Relaxed surfaces of Fe4Co5 (I4/mmm)

Miller indices refer to the conventional cell with roughly a = 8.5 Å, c = 2.8 Å. A slab's termination, or an adsorbate's site, needn't be the most stable one. Unless it was free, the lattice is the bulk crystal's, which may come from another functional.

A (110) slab (10 Co and 8 Fe atoms, net moment 39.8 μB), relaxed in RPBE:
18
Lattice="2.8618 0 0 1.4309 6.0811 0 0 0 24.265" pbc="T T F"
Fe 0 0 7.019
Co 1.431 2.027 7.146
Co 2.862 4.054 7.146
Co 1.431 0 9.06
Fe 2.862 2.01 9.085
Fe 1.431 4.071 9.085
Fe 0 0 11.106
Co 1.431 2.016 11.111
Co 2.862 4.065 11.111
Fe 1.431 0 13.159
Co 2.862 2.016 13.154
Co 1.431 4.065 13.154
Co 0 0 15.205
Fe 1.431 2.01 15.18
Fe 2.862 4.071 15.18
Co 2.862 2.027 17.119
Co 1.431 4.054 17.119
Fe 1.431 0 17.246

A (110) slab with O added as an adsorbate (30 Co, 24 Fe and 1 O atoms, net moment 120.6 μB), relaxed in RPBE with the first 27 atoms held:
55
Lattice="4.2927 6.0811 0 -4.2927 6.0811 0 0 0 24.265" pbc="T T F"
Fe 0 0 5.769
Fe -1.431 6.081 5.769
Fe 1.431 6.081 5.769
Co -1.431 2.027 5.896
Co 1.431 2.027 5.896
Co -2.862 4.054 5.896
Co 0 4.054 5.896
Co 2.862 4.054 5.896
Co 0 8.108 5.896
Fe 0 2.01 7.835
Fe -1.431 4.071 7.835
Fe 1.431 4.071 7.835
Co -2.862 6.081 7.81
Co 0 6.081 7.81
Co 2.862 6.081 7.81
Fe -1.431 8.091 7.835
Fe 1.431 8.091 7.835
Fe 0 10.152 7.835
Fe 0 0 9.856
Co -2.862 4.065 9.861
Co 0 4.065 9.861
Co 2.862 4.065 9.861
Fe -1.431 6.081 9.856
Fe 1.431 6.081 9.856
Co -2.862 8.097 9.861
Co 0 8.097 9.861
Co 2.862 8.097 9.861
Co -0.003 2.02 11.903
Co -1.428 4.061 11.903
Co 1.431 4.063 11.909
Fe -2.862 6.081 11.904
Fe -0.002 6.081 11.915
Fe 2.864 6.081 11.915
Co -1.428 8.101 11.903
Co 1.431 8.099 11.909
Co -0.003 10.142 11.903
Fe -2.862 4.062 13.92
Fe 0.007 4.077 13.946
Fe 2.855 4.077 13.946
Co -4.281 6.081 13.94
Co -1.442 6.081 13.94
Co 1.431 6.081 13.938
Fe -2.862 8.1 13.92
Fe 0.007 8.085 13.946
Fe 2.855 8.085 13.946
Co 0.033 2.054 15.856
Co -1.464 4.027 15.856
Co 1.431 4.099 15.949
Co -1.464 8.135 15.856
Co 1.431 8.064 15.949
Co 0.033 10.108 15.856
Fe -2.862 6.081 15.977
Fe -0.133 6.081 16.031
Fe 2.995 6.081 16.031
O 1.431 6.081 17.073

A (110) slab with O added as an adsorbate (30 Co, 24 Fe and 1 O atoms, net moment 120.4 μB), relaxed in RPBE with the first 27 atoms held:
55
Lattice="4.2927 6.0811 0 -4.2927 6.0811 0 0 0 24.265" pbc="T T F"
Fe 0 0 5.769
Fe -1.431 6.081 5.769
Fe 1.431 6.081 5.769
Co -1.431 2.027 5.896
Co 1.431 2.027 5.896
Co -2.862 4.054 5.896
Co 0 4.054 5.896
Co 2.862 4.054 5.896
Co 0 8.108 5.896
Fe 0 2.01 7.835
Fe -1.431 4.071 7.835
Fe 1.431 4.071 7.835
Co -2.862 6.081 7.81
Co 0 6.081 7.81
Co 2.862 6.081 7.81
Fe -1.431 8.091 7.835
Fe 1.431 8.091 7.835
Fe 0 10.152 7.835
Fe 0 0 9.856
Co -2.862 4.065 9.861
Co 0 4.065 9.861
Co 2.862 4.065 9.861
Fe -1.431 6.081 9.856
Fe 1.431 6.081 9.856
Co -2.862 8.097 9.861
Co 0 8.097 9.861
Co 2.862 8.097 9.861
Co -0.006 2.018 11.905
Co -1.437 4.064 11.898
Co 1.431 4.062 11.896
Fe -2.862 6.085 11.92
Fe -0.002 6.081 11.917
Fe 2.864 6.081 11.917
Co -1.425 8.099 11.905
Co 1.431 8.098 11.909
Co 0.006 10.145 11.898
Fe -2.862 4.072 13.929
Fe -0.006 4.07 13.914
Fe 2.867 4.07 13.914
Fe -2.862 8.087 13.919
Fe 0.015 8.084 13.949
Fe 2.847 8.084 13.949
Co -1.424 6.078 13.961
Co 1.431 6.072 13.954
Co 4.286 6.078 13.961
Co 1.431 3.999 15.825
Co 0.026 2.015 15.85
Co -1.419 4.061 15.852
Co -1.457 8.096 15.85
Co 1.431 8.192 15.948
Co -0.012 10.142 15.852
Fe -2.862 6.063 15.987
Fe -0.02 6.085 16.08
Fe 2.882 6.085 16.08
O 1.431 6.677 17.143

A (110) slab (30 Co and 24 Fe atoms, net moment 120.8 μB), relaxed in RPBE with the first 27 atoms held:
54
Lattice="4.2927 6.0811 0 -4.2927 6.0811 0 0 0 24.265" pbc="T T F"
Fe 0 0 5.769
Fe -1.431 6.081 5.769
Fe 1.431 6.081 5.769
Co -1.431 2.027 5.896
Co 1.431 2.027 5.896
Co -2.862 4.054 5.896
Co 0 4.054 5.896
Co 2.862 4.054 5.896
Co 0 8.108 5.896
Fe 0 2.01 7.835
Fe -1.431 4.071 7.835
Fe 1.431 4.071 7.835
Co -2.862 6.081 7.81
Co 0 6.081 7.81
Co 2.862 6.081 7.81
Fe -1.431 8.091 7.835
Fe 1.431 8.091 7.835
Fe 0 10.152 7.835
Fe 0 0 9.856
Co -2.862 4.065 9.861
Co 0 4.065 9.861
Co 2.862 4.065 9.861
Fe -1.431 6.081 9.856
Fe 1.431 6.081 9.856
Co -2.862 8.097 9.861
Co 0 8.097 9.861
Co 2.862 8.097 9.861
Co 0.001 2.019 11.906
Co -1.431 4.065 11.906
Co 1.431 4.065 11.906
Fe -2.862 6.083 11.916
Fe 0 6.083 11.916
Fe 2.862 6.083 11.916
Co -1.432 8.1 11.906
Co 1.431 8.1 11.905
Co 0 10.146 11.906
Fe -2.862 4.074 13.934
Fe 0 4.074 13.935
Fe 2.862 4.074 13.935
Fe -2.862 8.091 13.936
Fe 0 8.092 13.933
Fe 2.862 8.092 13.933
Co -0.001 0.002 13.958
Co -1.43 6.083 13.958
Co 1.431 6.083 13.958
Co -0.001 2.03 15.874
Co -1.433 4.054 15.874
Co 1.431 4.055 15.873
Co -1.43 8.111 15.874
Co 1.431 8.108 15.872
Co 0.002 10.135 15.874
Fe -2.862 6.083 15.999
Fe 0 6.082 15.997
Fe 2.862 6.082 15.997
